Relaxed structures from a DFT study of H at the asymmetric 52.2° grain boundary (3 -4 0)/(2 -11 10) (Σ75) in bcc Mo

They can include metastable forms and reference structures, such as a clean host or a free molecule. Learned potentials proposed many of the starting structures, and made any amorphous part.

A form of the boundary (H4Mo294), relaxed in r2SCAN:
298
Lattice="9.4523 0 -0.0015 -3.1508 15.7539 0.0084 2.811 -1.072 31.3849" pbc="T T T"
Mo 1.576 7.876 0.004
Mo 0.03 5.67 0.309
Mo 3.178 5.674 0.301
Mo 6.328 5.67 0.3
Mo 1.614 3.464 0.609
Mo 4.763 3.463 0.61
Mo 7.914 3.461 0.616
Mo 0.013 1.251 0.932
Mo 3.171 1.251 0.93
Mo 6.312 1.251 0.933
Mo -1.594 14.808 1.269
Mo 1.553 14.81 1.284
Mo 4.701 14.809 1.274
Mo -0.044 12.623 1.591
Mo 3.102 12.616 1.601
Mo 6.255 12.621 1.587
Mo -1.622 10.404 1.889
Mo 1.536 10.405 1.91
Mo 4.682 10.409 1.901
Mo 0.005 8.178 2.202
Mo 3.151 8.18 2.217
Mo 6.287 8.179 2.203
Mo 1.619 5.975 2.534
Mo 4.767 5.987 2.525
Mo 7.922 5.98 2.522
Mo 0.061 3.795 2.806
Mo 3.213 3.803 2.798
Mo 6.364 3.803 2.802
Mo 1.621 1.563 3.09
Mo 4.77 1.563 3.112
Mo 7.907 1.553 3.115
Mo -0.043 15.105 3.523
Mo 3.093 15.109 3.531
Mo 6.252 15.108 3.496
Mo -1.658 12.947 3.797
Mo 1.489 12.974 3.839
Mo 4.64 12.964 3.813
Mo 3.065 10.725 4.091
Mo 6.209 10.749 4.068
Mo -0.086 10.757 4.057
Mo 7.843 8.474 4.338
Mo 1.605 8.457 4.403
Mo 4.702 8.49 4.414
Mo 0.087 6.243 4.806
Mo 3.238 6.271 4.787
Mo 6.393 6.253 4.772
Mo 1.718 4.094 5.03
Mo 4.867 4.117 5.006
Mo 8.021 4.104 5.024
Mo 0.136 1.879 5.165
Mo 3.282 1.891 5.179
Mo 6.412 1.896 5.201
Mo -1.738 15.408 5.733
Mo 4.507 15.371 5.858
Mo 1.377 15.39 6.038
Mo 2.902 13.234 6.117
Mo -0.239 13.257 6.144
Mo 6.101 13.321 6.108
Mo 1.387 11.021 6.209
Mo 4.551 11.108 6.215
Mo 7.664 11.071 6.213
Mo -0.108 8.785 6.315
Mo 6.259 8.751 6.448
Mo 3.17 8.771 6.6
Mo 4.945 6.56 7.045
Mo 8.222 1.893 7.221
Mo 3.475 4.28 7.227
Mo 1.814 6.372 7.244
Mo 8.129 6.58 7.189
Mo 1.986 1.897 7.27
Mo 5.132 2.169 7.335
Mo 0.292 4.167 7.257
Mo 6.66 4.389 7.279
Mo 1.069 8.841 8.391
Mo 7.85 9.465 8.439
Mo 5.23 10.165 8.462
Mo 2.651 11.049 8.462
Mo -0.043 11.693 8.509
Mo 6.787 12.391 8.513
Mo 4.201 13.224 8.502
H 2.61 7.525 8.646
Mo 1.493 13.912 8.594
Mo -1.149 14.689 8.597
Mo 5.686 15.403 8.734
Mo 6.176 0.311 8.944
H 5.406 7.021 8.901
Mo 3.479 1.024 9.215
Mo 0.715 1.916 9.404
Mo 7.565 2.718 9.454
Mo 4.95 3.384 9.569
Mo 2.292 4.095 9.553
Mo 9.14 4.923 9.662
Mo 6.544 5.609 9.722
Mo 3.915 6.257 9.799
Mo 1.378 6.975 10.123
Mo 8.248 7.731 10.213
Mo 5.631 8.466 10.298
Mo 3.061 9.236 10.44
Mo 0.436 10.022 10.597
Mo 7.265 10.728 10.65
Mo 4.643 11.467 10.686
Mo 2.012 12.226 10.762
Mo -0.64 12.947 10.813
Mo 6.193 13.679 10.873
Mo 3.559 14.403 10.974
Mo 0.901 15.097 11.104
Mo 1.395 0.079 11.242
Mo 8.194 0.814 11.35
Mo 5.569 1.545 11.468
Mo 2.922 2.279 11.602
Mo 9.74 3.041 11.718
Mo 7.113 3.778 11.803
Mo 4.478 4.514 11.876
Mo 1.873 5.221 12.016
Mo 8.703 5.966 12.137
Mo 6.098 6.693 12.226
Mo 3.494 7.437 12.346
Mo 0.883 8.18 12.491
Mo 7.721 8.927 12.592
Mo 5.124 9.659 12.684
Mo 2.52 10.407 12.782
Mo -0.119 11.162 12.89
Mo 6.701 11.899 12.97
Mo 4.08 12.623 13.052
Mo 1.443 13.351 13.151
Mo -1.198 14.089 13.247
Mo 5.615 14.81 13.35
Mo 6.126 -0.22 13.457
Mo 3.493 0.514 13.571
Mo 10.299 1.242 13.681
Mo 7.662 1.975 13.788
Mo 5.038 2.711 13.897
Mo 2.415 3.448 14
Mo 9.234 4.184 14.109
Mo 6.607 4.919 14.213
Mo 4.001 5.656 14.315
Mo 1.389 6.393 14.438
Mo 8.219 7.131 14.546
Mo 5.605 7.874 14.653
Mo 3.002 8.617 14.761
Mo 0.383 9.36 14.875
Mo 7.207 10.098 14.979
Mo 4.59 10.838 15.08
Mo 1.97 11.574 15.182
Mo -0.663 12.307 15.283
Mo 6.158 13.04 15.382
Mo 3.525 13.77 15.483
Mo 0.891 14.498 15.587
Mo 1.403 -0.528 15.693
Mo 8.217 0.2 15.798
Mo 5.583 0.928 15.902
Mo 2.95 1.657 16.004
Mo 9.77 2.39 16.103
Mo 7.138 3.124 16.204
Mo 4.518 3.86 16.306
Mo 1.901 4.599 16.406
Mo 8.725 5.338 16.51
Mo 6.106 6.081 16.625
Mo 3.502 6.823 16.733
Mo 0.889 7.567 16.84
Mo 7.719 8.305 16.948
Mo 5.106 9.042 17.071
Mo 2.501 9.779 17.173
Mo -0.127 10.514 17.277
Mo 6.693 11.25 17.386
Mo 4.07 11.987 17.489
Mo 1.445 12.723 17.598
Mo -1.191 13.455 17.705
Mo 5.614 14.184 17.815
Mo 2.982 14.917 17.929
Mo 3.493 -0.112 18.036
Mo 10.306 0.609 18.138
Mo 7.664 1.346 18.235
Mo 5.027 2.075 18.334
Mo 2.407 2.798 18.416
Mo 9.226 3.536 18.495
Mo 6.587 4.29 18.603
Mo 3.984 5.039 18.702
Mo 1.387 5.771 18.794
Mo 8.224 6.518 18.895
Mo 5.614 7.261 19.04
Mo 3.01 8.005 19.16
Mo 0.404 8.732 19.249
Mo 7.235 9.476 19.37
Mo 4.63 10.184 19.51
Mo 1.994 10.92 19.583
Mo -0.632 11.657 19.668
Mo 6.185 12.418 19.784
Mo 3.539 13.152 19.918
Mo 0.914 13.884 20.035
Mo 7.712 14.619 20.144
Mo 8.207 -0.4 20.282
Mo 5.549 0.294 20.412
Mo 2.915 1.019 20.513
Mo 9.747 1.751 20.573
Mo 7.095 2.471 20.624
Mo 4.465 3.231 20.7
Mo 1.843 3.969 20.736
Mo 8.672 4.676 20.789
Mo 6.046 5.462 20.946
Mo 3.477 6.231 21.088
Mo 0.86 6.966 21.173
Mo 7.73 7.723 21.262
Mo 5.193 8.441 21.587
Mo 2.563 9.089 21.664
Mo -0.032 9.775 21.724
Mo 6.815 10.603 21.833
Mo 4.158 11.314 21.817
Mo 1.542 11.98 21.932
Mo 8.392 12.781 21.982
Mo 5.628 13.673 22.17
Mo 2.931 14.386 22.442
H 3.702 7.677 22.485
Mo 3.422 -0.705 22.652
H 6.497 7.172 22.739
Mo 10.257 0.008 22.789
Mo 7.615 0.785 22.792
Mo 4.907 1.474 22.884
Mo 2.32 2.307 22.873
Mo 9.151 3.004 22.877
Mo 6.456 3.648 22.924
Mo 3.878 4.532 22.924
Mo 1.258 5.233 22.947
Mo 8.039 5.857 22.995
Mo 7.294 8.326 24.142
Mo 2.447 10.309 24.107
Mo 8.816 10.531 24.129
Mo 3.975 12.528 24.05
Mo 7.122 12.801 24.116
Mo 0.979 8.117 24.197
Mo 5.633 10.417 24.159
Mo 0.886 12.805 24.165
Mo 4.163 8.137 24.341
Mo 5.937 5.927 24.786
Mo 2.848 5.947 24.938
Mo 9.216 5.913 25.071
Mo 9.347 1.441 25.242
Mo 1.443 3.626 25.172
Mo 4.557 3.59 25.171
Mo 7.721 3.676 25.177
Mo 7.73 -0.692 25.348
Mo 3.007 1.377 25.277
Mo 6.206 1.463 25.269
Mo 4.601 -0.674 25.528
Mo 10.846 -0.71 25.653
Mo 2.696 12.801 26.185
Mo 5.825 12.807 26.207
Mo 8.972 12.819 26.221
Mo 1.087 10.594 26.362
Mo 4.241 10.581 26.38
Mo 7.389 10.603 26.356
Mo 2.714 8.445 26.614
Mo 5.87 8.427 26.599
Mo 9.021 8.455 26.58
Mo 1.265 6.224 27.048
Mo 4.406 6.208 26.972
Mo 7.503 6.24 26.983
Mo 2.899 3.948 27.318
Mo 9.194 3.941 27.329
Mo 6.043 3.972 27.295
Mo 7.619 1.723 27.547
Mo 4.468 1.734 27.573
Mo 10.765 1.751 27.588
Mo 2.855 -0.41 27.89
Mo 6.015 -0.411 27.855
Mo 9.15 -0.407 27.862
Mo 1.2 13.145 28.271
Mo 4.338 13.135 28.274
Mo 7.486 13.135 28.296
Mo 2.743 10.895 28.584
Mo 5.895 10.894 28.588
Mo 9.046 10.903 28.58
Mo 1.186 8.718 28.864
Mo 4.341 8.71 28.861
Mo 7.489 8.723 28.852
Mo 2.82 6.519 29.183
Mo 5.956 6.518 29.169
Mo 9.102 6.519 29.184
Mo 4.426 4.288 29.485
Mo 7.572 4.292 29.476
Mo 10.729 4.293 29.497
Mo 2.853 2.077 29.798
Mo 6.005 2.082 29.785
Mo 9.151 2.074 29.795
Mo 4.407 -0.112 30.112
Mo 7.555 -0.112 30.101
Mo 10.702 -0.111 30.117
Mo 2.796 13.447 30.453
Mo 5.937 13.446 30.456
Mo 9.094 13.447 30.454
Mo 1.194 11.236 30.77
Mo 4.345 11.234 30.776
Mo 7.493 11.233 30.777
Mo 2.78 9.027 31.086
Mo 5.929 9.023 31.085
Mo 9.078 9.028 31.077
Mo 1.236 6.805 31.385
Mo 7.532 6.821 31.382

A form of the boundary (H4Mo294), relaxed in r2SCAN:
298
Lattice="9.4523 0 -0.0044 -3.1508 15.7539 -0.0041 2.8116 -1.0519 31.3866" pbc="T T T"
Mo -1.575 7.877 0
Mo 1.575 7.877 0.004
Mo 4.712 7.866 -0.003
Mo 0.03 5.67 0.31
Mo 3.179 5.675 0.302
Mo 6.328 5.67 0.302
Mo 1.615 3.464 0.61
Mo 4.763 3.463 0.612
Mo 7.914 3.461 0.617
Mo 0.013 1.251 0.932
Mo 3.171 1.251 0.931
Mo 6.312 1.25 0.933
Mo -1.594 14.808 1.268
Mo 1.553 14.809 1.284
Mo 4.701 14.809 1.274
Mo -0.044 12.623 1.59
Mo 3.102 12.616 1.599
Mo 6.254 12.62 1.587
Mo -1.622 10.404 1.888
Mo 1.535 10.406 1.908
Mo 4.682 10.409 1.901
Mo 0.004 8.178 2.202
Mo 3.151 8.181 2.217
Mo 6.286 8.179 2.203
Mo 1.618 5.975 2.534
Mo 4.767 5.988 2.526
Mo 7.922 5.979 2.523
Mo 0.061 3.796 2.807
Mo 3.213 3.803 2.8
Mo 6.364 3.801 2.803
Mo 1.621 1.562 3.091
Mo 4.77 1.563 3.113
Mo 7.907 1.552 3.115
Mo -0.043 15.104 3.523
Mo 3.093 15.107 3.53
Mo 6.252 15.106 3.495
Mo -1.658 12.946 3.797
Mo 1.489 12.973 3.838
Mo 4.64 12.962 3.812
Mo 3.064 10.728 4.088
Mo 6.209 10.749 4.067
Mo -0.087 10.757 4.058
Mo 7.844 8.473 4.34
Mo 1.602 8.46 4.399
Mo 4.7 8.489 4.414
Mo 0.088 6.242 4.813
Mo 3.236 6.268 4.78
Mo 6.397 6.25 4.77
Mo 1.718 4.092 5.031
Mo 4.867 4.119 5.011
Mo 8.02 4.102 5.026
Mo 0.136 1.876 5.165
Mo 3.283 1.89 5.179
Mo 6.412 1.893 5.203
Mo -1.739 15.405 5.733
Mo 4.506 15.369 5.856
Mo 1.378 15.389 6.028
Mo 2.901 13.232 6.119
Mo -0.239 13.256 6.145
Mo 6.101 13.318 6.11
Mo 1.386 11.021 6.208
Mo 4.55 11.106 6.217
Mo 7.666 11.071 6.214
Mo -0.107 8.784 6.321
Mo 6.258 8.756 6.445
Mo 3.156 8.777 6.589
Mo 4.951 6.567 7.066
Mo 8.22 1.883 7.221
Mo 3.471 4.261 7.228
Mo 1.787 6.375 7.248
Mo 8.122 6.574 7.19
Mo 1.983 1.887 7.27
Mo 5.13 2.161 7.337
Mo 0.287 4.161 7.259
Mo 6.659 4.377 7.283
H 3.375 7.269 7.963
Mo 1.073 8.81 8.399
Mo 7.847 9.456 8.441
Mo 5.221 10.158 8.468
Mo 2.645 11.036 8.467
Mo -0.047 11.682 8.509
Mo 6.78 12.381 8.513
Mo 4.195 13.214 8.505
Mo 1.489 13.905 8.595
Mo -1.151 14.682 8.598
Mo 5.682 15.395 8.737
Mo 6.172 0.305 8.947
H 5.438 7.006 8.917
Mo 3.475 1.018 9.217
Mo 0.713 1.912 9.405
Mo 7.563 2.712 9.455
Mo 2.287 4.101 9.548
Mo 4.945 3.381 9.568
Mo 9.135 4.919 9.661
Mo 6.538 5.605 9.727
Mo 3.896 6.276 9.787
Mo 1.375 6.974 10.126
Mo 8.246 7.727 10.217
Mo 5.628 8.464 10.306
Mo 3.051 9.23 10.439
Mo 0.432 10.016 10.599
Mo 7.261 10.724 10.651
Mo 4.639 11.463 10.691
Mo 2.008 12.222 10.763
Mo -0.645 12.942 10.813
Mo 6.188 13.673 10.874
Mo 3.554 14.398 10.976
Mo 0.896 15.092 11.105
Mo 1.391 0.074 11.242
Mo 8.191 0.808 11.351
Mo 5.564 1.541 11.468
Mo 2.917 2.276 11.601
Mo 9.736 3.038 11.717
Mo 7.11 3.772 11.804
Mo 4.471 4.513 11.874
Mo 1.869 5.221 12.012
Mo 8.698 5.962 12.139
Mo 6.092 6.688 12.227
Mo 3.489 7.434 12.343
Mo 0.878 8.179 12.495
Mo 7.715 8.924 12.595
Mo 5.119 9.656 12.687
Mo 2.515 10.404 12.787
Mo -0.123 11.159 12.892
Mo 6.697 11.896 12.972
Mo 4.075 12.619 13.055
Mo 1.438 13.347 13.152
Mo -1.203 14.085 13.249
Mo 5.61 14.806 13.35
Mo 6.121 -0.223 13.457
Mo 3.489 0.51 13.571
Mo 10.294 1.239 13.68
Mo 7.658 1.971 13.788
Mo 5.033 2.707 13.896
Mo 2.411 3.444 13.998
Mo 9.23 4.181 14.108
Mo 6.603 4.915 14.212
Mo 3.996 5.653 14.315
Mo 1.385 6.39 14.438
Mo 8.214 7.127 14.547
Mo 5.6 7.872 14.654
Mo 2.998 8.613 14.764
Mo 0.378 9.356 14.877
Mo 7.202 10.095 14.982
Mo 4.585 10.836 15.083
Mo 1.965 11.57 15.184
Mo -0.667 12.304 15.284
Mo 6.154 13.036 15.384
Mo 3.52 13.767 15.485
Mo 0.886 14.494 15.589
Mo 7.7 15.222 15.685
Mo 8.212 0.196 15.799
Mo 5.578 0.924 15.903
Mo 2.945 1.655 16.003
Mo 9.766 2.387 16.103
Mo 7.133 3.121 16.203
Mo 4.514 3.855 16.305
Mo 1.897 4.596 16.406
Mo 8.721 5.335 16.51
Mo 6.101 6.077 16.624
Mo 3.499 6.819 16.734
Mo 0.885 7.563 16.841
Mo 7.714 8.301 16.95
Mo 5.103 9.038 17.073
Mo 2.496 9.776 17.175
Mo -0.132 10.51 17.28
Mo 6.688 11.247 17.389
Mo 4.066 11.984 17.491
Mo 1.44 12.72 17.599
Mo -1.196 13.452 17.708
Mo 5.61 14.181 17.816
Mo 2.978 14.914 17.93
Mo 3.489 -0.116 18.037
Mo 10.301 0.605 18.139
Mo 7.66 1.344 18.236
Mo 5.023 2.072 18.332
Mo 2.402 2.795 18.415
Mo 9.222 3.532 18.495
Mo 6.583 4.287 18.6
Mo 3.98 5.035 18.701
Mo 1.383 5.766 18.793
Mo 8.221 6.512 18.892
Mo 5.61 7.257 19.044
Mo 3.007 8.003 19.16
Mo 0.401 8.729 19.249
Mo 7.23 9.47 19.375
Mo 4.627 10.178 19.514
Mo 1.989 10.919 19.584
Mo -0.638 11.653 19.67
Mo 6.181 12.414 19.786
Mo 3.535 13.15 19.92
Mo 0.908 13.882 20.037
Mo 7.707 14.617 20.145
Mo 8.202 -0.401 20.282
Mo 5.545 0.293 20.412
Mo 2.91 1.017 20.514
Mo 9.743 1.749 20.575
Mo 7.09 2.469 20.624
Mo 4.46 3.228 20.696
Mo 1.837 3.966 20.736
Mo 8.666 4.675 20.788
Mo 6.047 5.461 20.948
Mo 3.47 6.226 21.081
Mo 0.853 6.964 21.17
Mo 7.724 7.717 21.261
Mo 5.202 8.415 21.601
Mo 2.56 9.086 21.661
Mo -0.036 9.772 21.727
Mo 6.812 10.59 21.839
Mo 4.154 11.31 21.819
Mo 1.536 11.979 21.933
Mo 8.385 12.779 21.983
Mo 5.623 13.673 22.171
Mo 2.926 14.386 22.44
H 3.66 7.684 22.471
Mo 3.417 -0.704 22.651
Mo 10.249 0.009 22.789
Mo 7.61 0.786 22.793
Mo 4.904 1.476 22.882
Mo 2.318 2.31 22.874
Mo 9.145 3.009 22.878
Mo 6.453 3.655 22.921
Mo 3.877 4.533 22.92
Mo 1.251 5.235 22.947
Mo 8.025 5.881 22.988
H 5.724 7.422 23.424
Mo 7.312 8.316 24.139
Mo 2.439 10.314 24.105
Mo 8.812 10.53 24.129
Mo 3.969 12.53 24.05
Mo 7.116 12.803 24.118
Mo 0.976 8.116 24.198
Mo 5.628 10.43 24.159
Mo 0.878 12.808 24.167
Mo 4.148 8.124 24.322
Mo 5.943 5.914 24.798
Mo 2.841 5.935 24.942
Mo 9.205 5.907 25.067
Mo 9.338 1.435 25.243
Mo 1.432 3.619 25.174
Mo 4.548 3.585 25.17
Mo 7.712 3.67 25.179
Mo 2.997 1.373 25.278
Mo 6.198 1.459 25.269
Mo 7.72 -0.698 25.36
Mo 4.592 -0.678 25.532
Mo 10.837 -0.714 25.655
Mo 2.687 12.798 26.185
Mo 5.816 12.801 26.208
Mo 8.963 12.814 26.222
Mo 1.078 10.589 26.361
Mo 4.231 10.572 26.376
Mo 7.38 10.599 26.357
Mo 2.702 8.44 26.618
Mo 5.862 8.423 26.608
Mo 9.01 8.449 26.575
Mo 1.255 6.218 27.048
Mo 4.399 6.202 26.974
Mo 7.496 6.231 26.988
Mo 2.89 3.942 27.32
Mo 9.185 3.934 27.33
Mo 6.034 3.962 27.3
Mo 7.61 1.718 27.55
Mo 4.459 1.729 27.575
Mo 10.757 1.744 27.591
Mo 2.847 -0.415 27.893
Mo 6.006 -0.416 27.857
Mo 9.141 -0.413 27.864
Mo 1.192 13.138 28.272
Mo 4.328 13.128 28.274
Mo 7.477 13.129 28.297
Mo 2.735 10.889 28.584
Mo 5.886 10.888 28.587
Mo 9.037 10.895 28.58
Mo 1.176 8.712 28.865
Mo 4.331 8.703 28.862
Mo 7.481 8.716 28.853
Mo 2.813 6.512 29.185
Mo 5.948 6.51 29.171
Mo 9.095 6.513 29.186
Mo 4.417 4.282 29.487
Mo 7.563 4.285 29.479
Mo 10.721 4.287 29.499
Mo 2.844 2.071 29.801
Mo 5.996 2.075 29.789
Mo 9.142 2.068 29.798
Mo 4.398 -0.118 30.114
Mo 7.546 -0.118 30.104
Mo 10.693 -0.117 30.119
Mo 2.787 13.441 30.455
Mo 5.928 13.44 30.456
Mo 9.085 13.44 30.455
Mo 1.184 11.229 30.77
Mo 4.335 11.228 30.775
Mo 7.484 11.227 30.777
Mo 2.771 9.02 31.086
Mo 5.92 9.016 31.085
Mo 9.068 9.021 31.077

A form of the boundary (H4Mo294), relaxed in r2SCAN:
298
Lattice="9.4523 0 -0.0032 -3.1508 15.7539 0.0071 2.8218 -0.9944 31.3877" pbc="T T T"
Mo 1.575 7.875 0.003
Mo 0.03 5.671 0.31
Mo 3.178 5.676 0.303
Mo 6.328 5.671 0.301
Mo 1.613 3.464 0.611
Mo 4.764 3.465 0.614
Mo 7.914 3.463 0.618
Mo 0.013 1.251 0.933
Mo 3.171 1.251 0.934
Mo 6.313 1.251 0.935
Mo -1.594 14.809 1.268
Mo 1.553 14.81 1.282
Mo 4.702 14.809 1.275
Mo -0.044 12.623 1.589
Mo 3.104 12.612 1.596
Mo 6.257 12.62 1.587
Mo -1.621 10.403 1.888
Mo 1.537 10.401 1.907
Mo 4.684 10.408 1.901
Mo 0.005 8.178 2.204
Mo 3.152 8.18 2.217
Mo 6.288 8.179 2.204
Mo 1.617 5.977 2.532
Mo 4.765 5.99 2.526
Mo 7.92 5.981 2.523
Mo 0.059 3.797 2.808
Mo 3.212 3.802 2.8
Mo 6.363 3.802 2.806
Mo 1.621 1.564 3.097
Mo 4.771 1.563 3.119
Mo 7.906 1.555 3.12
Mo -0.04 15.105 3.526
Mo 3.095 15.106 3.519
Mo 6.253 15.112 3.496
Mo -1.655 12.947 3.796
Mo 1.489 12.96 3.823
Mo 4.644 12.96 3.805
Mo 3.067 10.718 4.088
Mo 6.212 10.746 4.068
Mo -0.085 10.752 4.057
Mo 7.844 8.475 4.345
Mo 1.606 8.455 4.405
Mo 4.701 8.491 4.421
Mo 0.086 6.246 4.809
Mo 3.235 6.277 4.78
Mo 6.394 6.259 4.77
Mo 1.714 4.103 5.029
Mo 4.863 4.127 5.005
Mo 8.017 4.108 5.026
Mo 0.135 1.886 5.175
Mo 3.284 1.898 5.191
Mo 6.41 1.897 5.213
Mo -1.735 15.41 5.736
Mo 4.545 15.384 5.829
Mo 1.399 15.404 5.951
Mo 2.906 13.2 6.075
Mo -0.233 13.262 6.141
Mo 6.107 13.32 6.1
Mo 1.391 11.012 6.205
Mo 4.555 11.099 6.213
Mo 7.668 11.078 6.215
Mo -0.098 8.787 6.33
Mo 6.264 8.759 6.457
Mo 3.175 8.756 6.635
Mo 4.934 6.57 7.051
Mo 8.212 1.906 7.226
Mo 3.462 4.307 7.224
Mo 8.121 6.592 7.182
Mo 1.977 1.91 7.275
Mo 0.284 4.185 7.263
Mo 6.652 4.405 7.277
Mo 1.799 6.398 7.254
Mo 5.119 2.215 7.353
H 2.849 14.737 7.35
Mo 1.104 8.832 8.398
Mo 7.86 9.493 8.438
Mo 5.235 10.202 8.468
Mo 2.657 11.077 8.458
Mo -0.033 11.711 8.51
Mo 6.794 12.422 8.511
Mo 4.214 13.259 8.509
Mo 1.481 13.938 8.601
Mo -1.141 14.717 8.604
Mo 5.699 15.439 8.75
H 5.414 7.063 8.892
Mo 6.174 0.374 8.994
Mo 3.471 1.064 9.23
Mo 0.715 1.955 9.411
Mo 7.57 2.761 9.456
Mo 4.946 3.434 9.573
Mo 2.295 4.141 9.55
Mo 9.138 4.959 9.662
Mo 6.537 5.652 9.721
Mo 3.889 6.316 9.752
Mo 1.384 7 10.12
Mo 8.256 7.766 10.216
Mo 5.632 8.5 10.296
Mo 3.063 9.264 10.426
Mo 0.443 10.05 10.596
Mo 7.271 10.762 10.65
Mo 4.647 11.506 10.685
Mo 2.017 12.257 10.762
Mo -0.633 12.979 10.813
Mo 6.199 13.714 10.88
Mo 3.562 14.436 10.984
Mo 0.9 15.13 11.115
Mo 1.398 0.115 11.25
Mo 8.2 0.85 11.361
Mo 5.573 1.582 11.472
Mo 2.926 2.317 11.605
Mo 9.742 3.08 11.721
Mo 7.113 3.815 11.805
Mo 4.48 4.554 11.879
Mo 1.878 5.263 12.009
Mo 8.703 6.003 12.141
Mo 6.097 6.73 12.223
Mo 3.495 7.476 12.339
Mo 0.886 8.218 12.493
Mo 7.722 8.963 12.591
Mo 5.125 9.696 12.682
Mo 2.524 10.445 12.787
Mo -0.115 11.196 12.89
Mo 6.704 11.934 12.97
Mo 4.083 12.658 13.055
Mo 1.446 13.387 13.153
Mo -1.195 14.123 13.252
Mo 5.618 14.846 13.353
Mo 6.128 -0.182 13.461
Mo 3.497 0.551 13.574
Mo 10.303 1.28 13.685
Mo 7.665 2.013 13.791
Mo 5.041 2.75 13.899
Mo 2.416 3.486 14.002
Mo 9.237 4.222 14.11
Mo 6.61 4.958 14.217
Mo 4.003 5.696 14.315
Mo 1.391 6.431 14.438
Mo 8.22 7.168 14.548
Mo 5.607 7.912 14.653
Mo 3.006 8.653 14.763
Mo 0.385 9.395 14.875
Mo 7.209 10.134 14.981
Mo 4.592 10.874 15.083
Mo 1.972 11.608 15.183
Mo -0.66 12.342 15.283
Mo 6.161 13.075 15.384
Mo 3.527 13.806 15.485
Mo 0.893 14.534 15.589
Mo 10.858 -0.491 15.691
Mo 8.219 0.238 15.8
Mo 5.585 0.966 15.904
Mo 2.952 1.696 16.005
Mo 9.773 2.429 16.106
Mo 7.141 3.164 16.206
Mo 4.52 3.898 16.306
Mo 1.904 4.638 16.408
Mo 8.728 5.376 16.514
Mo 6.107 6.119 16.626
Mo 3.506 6.859 16.736
Mo 0.893 7.603 16.841
Mo 7.721 8.341 16.951
Mo 5.109 9.076 17.074
Mo 2.503 9.814 17.172
Mo -0.125 10.549 17.279
Mo 6.696 11.286 17.387
Mo 4.072 12.021 17.49
Mo 1.447 12.758 17.598
Mo -1.19 13.492 17.704
Mo 5.616 14.22 17.815
Mo 2.985 14.954 17.928
Mo 3.495 -0.074 18.036
Mo 10.308 0.648 18.137
Mo 7.666 1.385 18.236
Mo 5.029 2.114 18.335
Mo 2.409 2.837 18.419
Mo 9.228 3.575 18.499
Mo 6.588 4.327 18.602
Mo 3.988 5.075 18.707
Mo 1.391 5.809 18.798
Mo 8.226 6.554 18.896
Mo 5.617 7.295 19.05
Mo 3.016 8.041 19.166
Mo 0.41 8.769 19.248
Mo 7.235 9.509 19.38
Mo 4.633 10.217 19.51
Mo 1.999 10.956 19.584
Mo -0.63 11.692 19.668
Mo 6.187 12.454 19.784
Mo 3.54 13.19 19.917
Mo 0.912 13.921 20.028
Mo 7.715 14.656 20.139
Mo 8.213 -0.359 20.274
Mo 5.55 0.335 20.405
Mo 2.914 1.058 20.509
Mo 9.746 1.793 20.576
Mo 7.095 2.514 20.627
Mo 4.466 3.265 20.704
Mo 1.841 4.01 20.739
Mo 8.67 4.722 20.793
Mo 6.05 5.507 20.963
Mo 3.48 6.272 21.093
Mo 0.857 7.005 21.173
Mo 7.728 7.771 21.269
Mo 5.223 8.456 21.637
Mo 2.575 9.119 21.668
Mo -0.025 9.813 21.727
Mo 6.818 10.631 21.839
Mo 4.167 11.338 21.816
Mo 1.542 12.01 21.933
Mo 8.397 12.816 21.978
Mo 5.641 13.708 22.159
Mo 2.938 14.397 22.395
H 3.699 7.708 22.497
Mo 3.414 -0.667 22.639
Mo 10.254 0.054 22.785
Mo 7.631 0.834 22.788
Mo 4.898 1.512 22.88
Mo 2.319 2.349 22.878
Mo 9.146 3.06 22.879
Mo 6.456 3.694 22.931
Mo 3.878 4.569 22.921
Mo 1.252 5.278 22.952
Mo 8.008 5.939 22.991
H 6.263 0.035 24.039
Mo 3.994 12.557 24.036
Mo 7.313 8.374 24.135
Mo 2.46 10.366 24.112
Mo 8.829 10.586 24.126
Mo 7.136 12.862 24.114
Mo 0.992 8.179 24.207
Mo 5.65 10.465 24.165
Mo 0.901 12.865 24.163
Mo 4.179 8.201 24.338
Mo 5.938 6.015 24.754
Mo 2.849 6.012 24.932
Mo 9.211 5.984 25.059
Mo 9.346 1.51 25.249
Mo 1.444 3.693 25.174
Mo 4.557 3.672 25.176
Mo 7.722 3.759 25.184
Mo 3.006 1.452 25.289
Mo 6.206 1.572 25.314
Mo 7.714 -0.633 25.438
Mo 4.568 -0.612 25.561
Mo 10.848 -0.639 25.653
Mo 2.703 12.874 26.176
Mo 5.829 12.873 26.198
Mo 8.977 12.886 26.215
Mo 4.25 10.644 26.384
Mo 1.095 10.663 26.363
Mo 7.399 10.669 26.36
Mo 2.719 8.513 26.619
Mo 5.878 8.495 26.609
Mo 9.027 8.525 26.58
Mo 1.268 6.296 27.044
Mo 4.412 6.281 26.968
Mo 7.507 6.316 26.984
Mo 2.901 4.025 27.321
Mo 9.197 4.019 27.332
Mo 6.045 4.053 27.301
Mo 4.469 1.811 27.584
Mo 7.624 1.811 27.567
Mo 10.768 1.825 27.593
Mo 2.86 -0.34 27.893
Mo 6.018 -0.335 27.87
Mo 9.153 -0.333 27.863
Mo 1.207 13.216 28.269
Mo 4.342 13.208 28.27
Mo 7.492 13.208 28.292
Mo 2.75 10.97 28.583
Mo 5.901 10.969 28.589
Mo 9.053 10.975 28.581
Mo 1.193 8.79 28.866
Mo 4.347 8.782 28.863
Mo 7.496 8.795 28.857
Mo 2.824 6.592 29.185
Mo 5.96 6.592 29.172
Mo 9.108 6.593 29.185
Mo 4.429 4.363 29.488
Mo 7.576 4.371 29.482
Mo 10.733 4.368 29.501
Mo 9.156 2.149 29.8
Mo 2.856 2.151 29.802
Mo 6.008 2.159 29.793
Mo 4.411 -0.037 30.114
Mo 7.56 -0.038 30.107
Mo 10.706 -0.037 30.121
Mo 2.8 13.52 30.454
Mo 5.942 13.521 30.455
Mo 9.099 13.52 30.456
Mo 1.199 11.309 30.771
Mo 4.349 11.307 30.775
Mo 7.499 11.307 30.778
Mo 2.785 9.1 31.088
Mo 5.935 9.095 31.086
Mo 9.083 9.1 31.079
Mo 1.246 6.883 31.388
Mo 7.538 6.896 31.386
